Relaxed structures from a DFT study of H2 adsorbed on Ir(111) precovered with 7.8 CH per nm²

They can include metastable forms and reference structures, such as a clean host or a free molecule. Learned potentials proposed many of the starting structures, and made any amorphous part.

A slab (C8H10Ir96), relaxed in rev-vdW-DF2 with the first 64 atoms held:
114
Lattice="10.9144 0 0 -5.4572 9.4522 0 0 0 27.5" pbc="T T F"
Ir 1.364 0.788 6
Ir 4.093 0.788 6
Ir 6.822 0.788 6
Ir 9.55 0.788 6
Ir 0 3.151 6
Ir 2.729 3.151 6
Ir 5.457 3.151 6
Ir 8.186 3.151 6
Ir -1.364 5.514 6
Ir 1.364 5.514 6
Ir 4.093 5.514 6
Ir 6.822 5.514 6
Ir -2.729 7.877 6
Ir 0 7.877 6
Ir 2.729 7.877 6
Ir 5.457 7.877 6
Ir 0 0 8.228
Ir 2.729 0 8.228
Ir 5.457 0 8.228
Ir 8.186 0 8.228
Ir -1.364 2.363 8.228
Ir 1.364 2.363 8.228
Ir 4.093 2.363 8.228
Ir 6.822 2.363 8.228
Ir -2.729 4.726 8.228
Ir 0 4.726 8.228
Ir 2.729 4.726 8.228
Ir 5.457 4.726 8.228
Ir -4.093 7.089 8.228
Ir -1.364 7.089 8.228
Ir 1.364 7.089 8.228
Ir 4.093 7.089 8.228
Ir 0 1.575 10.456
Ir 2.729 1.575 10.456
Ir 5.457 1.575 10.456
Ir 8.186 1.575 10.456
Ir -1.364 3.938 10.456
Ir 1.364 3.938 10.456
Ir 4.093 3.938 10.456
Ir 6.822 3.938 10.456
Ir -2.729 6.301 10.456
Ir 0 6.301 10.456
Ir 2.729 6.301 10.456
Ir 5.457 6.301 10.456
Ir -4.093 8.665 10.456
Ir -1.364 8.665 10.456
Ir 1.364 8.665 10.456
Ir 4.093 8.665 10.456
Ir 1.364 0.788 12.684
Ir 4.093 0.788 12.684
Ir 6.822 0.788 12.684
Ir 9.55 0.788 12.684
Ir 0 3.151 12.684
Ir 2.729 3.151 12.684
Ir 5.457 3.151 12.684
Ir 8.186 3.151 12.684
Ir -1.364 5.514 12.684
Ir 1.364 5.514 12.684
Ir 4.093 5.514 12.684
Ir 6.822 5.514 12.684
Ir -2.729 7.877 12.684
Ir 0 7.877 12.684
Ir 2.729 7.877 12.684
Ir 5.457 7.877 12.684
Ir 2.732 0 14.877
Ir 10.91 0.003 14.872
Ir -1.37 2.38 14.913
Ir 1.375 2.352 14.901
Ir 4.107 2.355 14.909
Ir 6.834 2.356 14.875
Ir -2.726 4.735 14.889
Ir 0.001 4.725 14.873
Ir 2.723 4.729 14.925
Ir 5.471 4.718 14.909
Ir -4.091 7.086 14.877
Ir -1.336 7.072 14.926
Ir 1.365 7.088 14.873
Ir 4.108 7.085 14.9
Ir -0.006 9.445 14.889
Ir 2.711 9.448 14.913
Ir -0.006 1.554 17.148
Ir 2.756 1.599 17.144
Ir 8.214 1.559 17.132
Ir 5.45 6.266 17.144
Ir 4.109 8.681 17.147
Ir 5.463 1.571 17.215
Ir -1.337 3.928 17.226
Ir 1.365 3.868 17.247
Ir 6.828 3.936 17.215
Ir 0.038 6.279 17.243
Ir 2.79 6.336 17.247
Ir -2.741 6.361 17.153
Ir -4.05 8.64 17.158
Ir -1.422 8.645 17.154
Ir 1.386 8.645 17.226
Ir 4.074 3.95 17.307
C 6.888 2.325 18.434
C -2.747 4.822 18.428
C -5.432 9.438 18.399
C -0.092 9.42 18.428
C 2.707 3.047 18.521
C 0.028 4.678 18.502
C 4.172 5.584 18.521
C 1.419 7.088 18.502
H 6.958 2.285 19.529
H -2.711 4.843 19.525
H -5.438 9.441 19.498
H -0.091 9.377 19.525
H 2.691 3.007 19.617
H 0.019 4.708 19.599
H 4.199 5.619 19.617
H 1.389 7.083 19.599
H 2.869 9.303 20.316
H 2.854 9.308 21.071

A slab (C8H10Ir96), relaxed in rev-vdW-DF2 with the first 64 atoms held:
114
Lattice="10.9144 0 0 -5.4572 9.4522 0 0 0 27.5" pbc="T T F"
Ir 1.364 0.788 6
Ir 4.093 0.788 6
Ir 6.822 0.788 6
Ir 9.55 0.788 6
Ir 0 3.151 6
Ir 2.729 3.151 6
Ir 5.457 3.151 6
Ir 8.186 3.151 6
Ir -1.364 5.514 6
Ir 1.364 5.514 6
Ir 4.093 5.514 6
Ir 6.822 5.514 6
Ir -2.729 7.877 6
Ir 0 7.877 6
Ir 2.729 7.877 6
Ir 5.457 7.877 6
Ir 0 0 8.228
Ir 2.729 0 8.228
Ir 5.457 0 8.228
Ir 8.186 0 8.228
Ir -1.364 2.363 8.228
Ir 1.364 2.363 8.228
Ir 4.093 2.363 8.228
Ir 6.822 2.363 8.228
Ir -2.729 4.726 8.228
Ir 0 4.726 8.228
Ir 2.729 4.726 8.228
Ir 5.457 4.726 8.228
Ir -4.093 7.089 8.228
Ir -1.364 7.089 8.228
Ir 1.364 7.089 8.228
Ir 4.093 7.089 8.228
Ir 0 1.575 10.456
Ir 2.729 1.575 10.456
Ir 5.457 1.575 10.456
Ir 8.186 1.575 10.456
Ir -1.364 3.938 10.456
Ir 1.364 3.938 10.456
Ir 4.093 3.938 10.456
Ir 6.822 3.938 10.456
Ir -2.729 6.301 10.456
Ir 0 6.301 10.456
Ir 2.729 6.301 10.456
Ir 5.457 6.301 10.456
Ir -4.093 8.665 10.456
Ir -1.364 8.665 10.456
Ir 1.364 8.665 10.456
Ir 4.093 8.665 10.456
Ir 1.364 0.788 12.684
Ir 4.093 0.788 12.684
Ir 6.822 0.788 12.684
Ir 9.55 0.788 12.684
Ir 0 3.151 12.684
Ir 2.729 3.151 12.684
Ir 5.457 3.151 12.684
Ir 8.186 3.151 12.684
Ir -1.364 5.514 12.684
Ir 1.364 5.514 12.684
Ir 4.093 5.514 12.684
Ir 6.822 5.514 12.684
Ir -2.729 7.877 12.684
Ir 0 7.877 12.684
Ir 2.729 7.877 12.684
Ir 5.457 7.877 12.684
Ir 5.469 0.006 14.905
Ir 8.19 0.011 14.903
Ir 1.364 2.355 14.915
Ir 4.1 2.373 14.873
Ir 6.822 2.36 14.885
Ir 9.544 2.371 14.873
Ir -2.723 4.718 14.929
Ir 0.008 4.726 14.895
Ir 2.731 4.722 14.893
Ir 5.461 4.721 14.924
Ir -1.368 7.099 14.871
Ir 1.365 7.09 14.92
Ir 4.094 7.1 14.872
Ir 6.825 7.073 14.91
Ir -5.448 9.444 14.906
Ir -2.723 9.444 14.904
Ir -1.319 3.874 17.125
Ir 4.075 3.874 17.123
Ir 1.379 4.013 17.137
Ir -1.321 8.599 17.13
Ir 4.078 8.594 17.131
Ir -4.08 8.713 17.145
Ir 1.38 8.701 17.06
Ir 0.037 1.546 17.242
Ir 2.719 1.546 17.242
Ir -2.729 6.285 17.25
Ir 5.487 6.28 17.247
Ir 5.46 1.526 17.253
Ir 8.213 1.525 17.258
Ir 6.834 3.963 17.253
Ir 0.014 6.273 17.262
Ir 2.739 6.273 17.262
C 1.377 0.718 18.523
C -1.306 2.399 18.473
C 4.064 2.399 18.469
C 6.832 2.354 18.487
C 1.374 5.468 18.533
C -1.355 7.13 18.493
C 4.112 7.123 18.494
C 6.838 5.511 18.554
H 1.377 0.678 19.618
H 6.832 2.365 19.585
H -1.334 2.462 19.569
H 4.098 2.464 19.565
H 1.373 5.414 19.628
H -1.353 7.187 19.589
H 4.114 7.177 19.59
H 6.833 5.514 19.65
H 1.391 8.635 20.074
H 1.386 8.534 20.823

A slab (C8H10Ir96), relaxed in rev-vdW-DF2 with the first 64 atoms held:
114
Lattice="10.9144 0 0 -5.4572 9.4522 0 0 0 27.5" pbc="T T F"
Ir 1.364 0.788 6
Ir 4.093 0.788 6
Ir 6.822 0.788 6
Ir 9.55 0.788 6
Ir 0 3.151 6
Ir 2.729 3.151 6
Ir 5.457 3.151 6
Ir 8.186 3.151 6
Ir -1.364 5.514 6
Ir 1.364 5.514 6
Ir 4.093 5.514 6
Ir 6.822 5.514 6
Ir -2.729 7.877 6
Ir 0 7.877 6
Ir 2.729 7.877 6
Ir 5.457 7.877 6
Ir 0 0 8.228
Ir 2.729 0 8.228
Ir 5.457 0 8.228
Ir 8.186 0 8.228
Ir -1.364 2.363 8.228
Ir 1.364 2.363 8.228
Ir 4.093 2.363 8.228
Ir 6.822 2.363 8.228
Ir -2.729 4.726 8.228
Ir 0 4.726 8.228
Ir 2.729 4.726 8.228
Ir 5.457 4.726 8.228
Ir -4.093 7.089 8.228
Ir -1.364 7.089 8.228
Ir 1.364 7.089 8.228
Ir 4.093 7.089 8.228
Ir 0 1.575 10.456
Ir 2.729 1.575 10.456
Ir 5.457 1.575 10.456
Ir 8.186 1.575 10.456
Ir -1.364 3.938 10.456
Ir 1.364 3.938 10.456
Ir 4.093 3.938 10.456
Ir 6.822 3.938 10.456
Ir -2.729 6.301 10.456
Ir 0 6.301 10.456
Ir 2.729 6.301 10.456
Ir 5.457 6.301 10.456
Ir -4.093 8.665 10.456
Ir -1.364 8.665 10.456
Ir 1.364 8.665 10.456
Ir 4.093 8.665 10.456
Ir 1.364 0.788 12.684
Ir 4.093 0.788 12.684
Ir 6.822 0.788 12.684
Ir 9.55 0.788 12.684
Ir 0 3.151 12.684
Ir 2.729 3.151 12.684
Ir 5.457 3.151 12.684
Ir 8.186 3.151 12.684
Ir -1.364 5.514 12.684
Ir 1.364 5.514 12.684
Ir 4.093 5.514 12.684
Ir 6.822 5.514 12.684
Ir -2.729 7.877 12.684
Ir 0 7.877 12.684
Ir 2.729 7.877 12.684
Ir 5.457 7.877 12.684
Ir 10.905 0.002 14.874
Ir 1.378 2.354 14.892
Ir 4.112 2.354 14.911
Ir 6.831 2.357 14.883
Ir 9.54 2.368 14.899
Ir -2.719 4.718 14.885
Ir -0.001 4.733 14.858
Ir 2.73 4.729 14.924
Ir 5.476 4.72 14.904
Ir -4.087 7.089 14.908
Ir -1.353 7.089 14.931
Ir 1.354 7.089 14.871
Ir 4.107 7.085 14.902
Ir -2.726 9.443 14.898
Ir 0.005 9.449 14.887
Ir 2.713 9.438 14.917
Ir 2.754 1.639 17.128
Ir 8.217 1.554 17.132
Ir 0.078 6.247 17.128
Ir 5.414 6.245 17.13
Ir 4.122 8.687 17.137
Ir -0.014 1.587 17.173
Ir 5.464 1.575 17.225
Ir 1.323 3.877 17.191
Ir -1.287 3.954 17.156
Ir 6.85 3.952 17.231
Ir -2.715 6.334 17.22
Ir -4.08 8.659 17.237
Ir -1.407 8.671 17.221
Ir 4.068 3.95 17.326
Ir 2.77 6.33 17.252
Ir 1.378 8.642 17.255
C 10.872 0.034 18.447
C 6.905 2.333 18.429
C -2.627 4.74 18.445
C 2.629 3.09 18.496
C 4.149 5.586 18.534
C 1.34 7.014 18.483
C -2.736 7.878 18.535
C -0.046 9.449 18.48
H 10.817 0.064 19.543
H 6.985 2.282 19.522
H -2.586 4.687 19.54
H 2.572 3.058 19.591
H 4.171 5.632 19.629
H 1.267 7.003 19.579
H -2.728 7.876 19.632
H -0.026 9.437 19.577
H 4.99 3.33 20.618
H 5.017 3.326 21.371

A slab (C8H10Ir96), relaxed in rev-vdW-DF2 with the first 64 atoms held:
114
Lattice="10.9144 0 0 -5.4572 9.4522 0 0 0 27.5" pbc="T T F"
Ir 1.364 0.788 6
Ir 4.093 0.788 6
Ir 6.822 0.788 6
Ir 9.55 0.788 6
Ir 0 3.151 6
Ir 2.729 3.151 6
Ir 5.457 3.151 6
Ir 8.186 3.151 6
Ir -1.364 5.514 6
Ir 1.364 5.514 6
Ir 4.093 5.514 6
Ir 6.822 5.514 6
Ir -2.729 7.877 6
Ir 0 7.877 6
Ir 2.729 7.877 6
Ir 5.457 7.877 6
Ir 0 0 8.228
Ir 2.729 0 8.228
Ir 5.457 0 8.228
Ir 8.186 0 8.228
Ir -1.364 2.363 8.228
Ir 1.364 2.363 8.228
Ir 4.093 2.363 8.228
Ir 6.822 2.363 8.228
Ir -2.729 4.726 8.228
Ir 0 4.726 8.228
Ir 2.729 4.726 8.228
Ir 5.457 4.726 8.228
Ir -4.093 7.089 8.228
Ir -1.364 7.089 8.228
Ir 1.364 7.089 8.228
Ir 4.093 7.089 8.228
Ir 0 1.575 10.456
Ir 2.729 1.575 10.456
Ir 5.457 1.575 10.456
Ir 8.186 1.575 10.456
Ir -1.364 3.938 10.456
Ir 1.364 3.938 10.456
Ir 4.093 3.938 10.456
Ir 6.822 3.938 10.456
Ir -2.729 6.301 10.456
Ir 0 6.301 10.456
Ir 2.729 6.301 10.456
Ir 5.457 6.301 10.456
Ir -4.093 8.665 10.456
Ir -1.364 8.665 10.456
Ir 1.364 8.665 10.456
Ir 4.093 8.665 10.456
Ir 1.364 0.788 12.684
Ir 4.093 0.788 12.684
Ir 6.822 0.788 12.684
Ir 9.55 0.788 12.684
Ir 0 3.151 12.684
Ir 2.729 3.151 12.684
Ir 5.457 3.151 12.684
Ir 8.186 3.151 12.684
Ir -1.364 5.514 12.684
Ir 1.364 5.514 12.684
Ir 4.093 5.514 12.684
Ir 6.822 5.514 12.684
Ir -2.729 7.877 12.684
Ir 0 7.877 12.684
Ir 2.729 7.877 12.684
Ir 5.457 7.877 12.684
Ir 10.904 0.001 14.874
Ir 1.378 2.354 14.892
Ir 4.112 2.354 14.911
Ir 6.831 2.357 14.884
Ir 9.539 2.368 14.899
Ir -2.719 4.718 14.885
Ir -0.001 4.733 14.858
Ir 2.73 4.728 14.924
Ir 5.476 4.72 14.904
Ir -4.087 7.089 14.908
Ir -1.354 7.089 14.931
Ir 1.354 7.089 14.872
Ir 4.106 7.086 14.902
Ir -2.727 9.443 14.898
Ir 0.005 9.449 14.887
Ir 2.713 9.438 14.918
Ir 2.753 1.639 17.128
Ir 8.216 1.554 17.134
Ir 0.078 6.247 17.128
Ir 5.413 6.245 17.13
Ir 4.122 8.687 17.137
Ir -0.014 1.587 17.172
Ir 5.464 1.575 17.225
Ir 1.323 3.876 17.191
Ir -1.287 3.954 17.154
Ir 6.849 3.952 17.231
Ir -2.715 6.333 17.22
Ir -4.08 8.659 17.237
Ir -1.408 8.671 17.221
Ir 4.068 3.95 17.323
Ir 2.77 6.329 17.254
Ir 1.378 8.642 17.255
C 10.872 0.035 18.447
C 6.901 2.335 18.431
C -2.627 4.74 18.444
C 2.631 3.09 18.496
C 4.149 5.582 18.534
C 1.34 7.014 18.484
C -2.737 7.878 18.535
C -0.047 9.449 18.479
H 10.816 0.067 19.543
H 6.977 2.286 19.525
H -2.582 4.685 19.539
H 2.576 3.06 19.592
H 4.173 5.623 19.63
H 1.266 7.004 19.579
H -2.729 7.876 19.632
H -0.027 9.436 19.577
H -0.444 2.831 20.328
H -0.48 2.78 21.08

A slab (C8H8Ir96), relaxed in rev-vdW-DF2 with the first 64 atoms held:
112
Lattice="10.9144 0 0 -5.4572 9.4522 0 0 0 27.5" pbc="T T F"
Ir 1.364 0.788 6
Ir 4.093 0.788 6
Ir 6.822 0.788 6
Ir 9.55 0.788 6
Ir 0 3.151 6
Ir 2.729 3.151 6
Ir 5.457 3.151 6
Ir 8.186 3.151 6
Ir -1.364 5.514 6
Ir 1.364 5.514 6
Ir 4.093 5.514 6
Ir 6.822 5.514 6
Ir -2.729 7.877 6
Ir 0 7.877 6
Ir 2.729 7.877 6
Ir 5.457 7.877 6
Ir 0 0 8.228
Ir 2.729 0 8.228
Ir 5.457 0 8.228
Ir 8.186 0 8.228
Ir -1.364 2.363 8.228
Ir 1.364 2.363 8.228
Ir 4.093 2.363 8.228
Ir 6.822 2.363 8.228
Ir -2.729 4.726 8.228
Ir 0 4.726 8.228
Ir 2.729 4.726 8.228
Ir 5.457 4.726 8.228
Ir -4.093 7.089 8.228
Ir -1.364 7.089 8.228
Ir 1.364 7.089 8.228
Ir 4.093 7.089 8.228
Ir 0 1.575 10.456
Ir 2.729 1.575 10.456
Ir 5.457 1.575 10.456
Ir 8.186 1.575 10.456
Ir -1.364 3.938 10.456
Ir 1.364 3.938 10.456
Ir 4.093 3.938 10.456
Ir 6.822 3.938 10.456
Ir -2.729 6.301 10.456
Ir 0 6.301 10.456
Ir 2.729 6.301 10.456
Ir 5.457 6.301 10.456
Ir -4.093 8.665 10.456
Ir -1.364 8.665 10.456
Ir 1.364 8.665 10.456
Ir 4.093 8.665 10.456
Ir 1.364 0.788 12.684
Ir 4.093 0.788 12.684
Ir 6.822 0.788 12.684
Ir 9.55 0.788 12.684
Ir 0 3.151 12.684
Ir 2.729 3.151 12.684
Ir 5.457 3.151 12.684
Ir 8.186 3.151 12.684
Ir -1.364 5.514 12.684
Ir 1.364 5.514 12.684
Ir 4.093 5.514 12.684
Ir 6.822 5.514 12.684
Ir -2.729 7.877 12.684
Ir 0 7.877 12.684
Ir 2.729 7.877 12.684
Ir 5.457 7.877 12.684
Ir 5.469 0.006 14.905
Ir 8.19 0.011 14.903
Ir 1.364 2.355 14.915
Ir 4.1 2.373 14.873
Ir 6.822 2.36 14.885
Ir 9.544 2.371 14.873
Ir -2.723 4.718 14.929
Ir 0.008 4.726 14.895
Ir 2.731 4.722 14.893
Ir 5.461 4.721 14.924
Ir -1.368 7.099 14.871
Ir 1.365 7.09 14.92
Ir 4.094 7.1 14.872
Ir 6.825 7.073 14.91
Ir -5.448 9.444 14.906
Ir -2.723 9.444 14.904
Ir -1.319 3.874 17.125
Ir 4.075 3.874 17.123
Ir 1.379 4.013 17.137
Ir -1.321 8.599 17.13
Ir 4.078 8.594 17.131
Ir -4.08 8.713 17.145
Ir 1.38 8.701 17.06
Ir 0.037 1.546 17.242
Ir 2.719 1.546 17.242
Ir -2.729 6.285 17.25
Ir 5.487 6.28 17.247
Ir 5.46 1.526 17.253
Ir 8.213 1.525 17.258
Ir 6.834 3.963 17.253
Ir 0.014 6.273 17.262
Ir 2.739 6.273 17.262
C 1.377 0.718 18.523
C -1.306 2.399 18.473
C 4.064 2.399 18.469
C 6.832 2.354 18.487
C 1.374 5.468 18.533
C -1.355 7.13 18.493
C 4.112 7.123 18.494
C 6.838 5.511 18.554
H 1.377 0.678 19.618
H 6.832 2.365 19.585
H -1.334 2.462 19.569
H 4.098 2.464 19.565
H 1.373 5.414 19.628
H -1.353 7.187 19.589
H 4.114 7.177 19.59
H 6.833 5.514 19.65
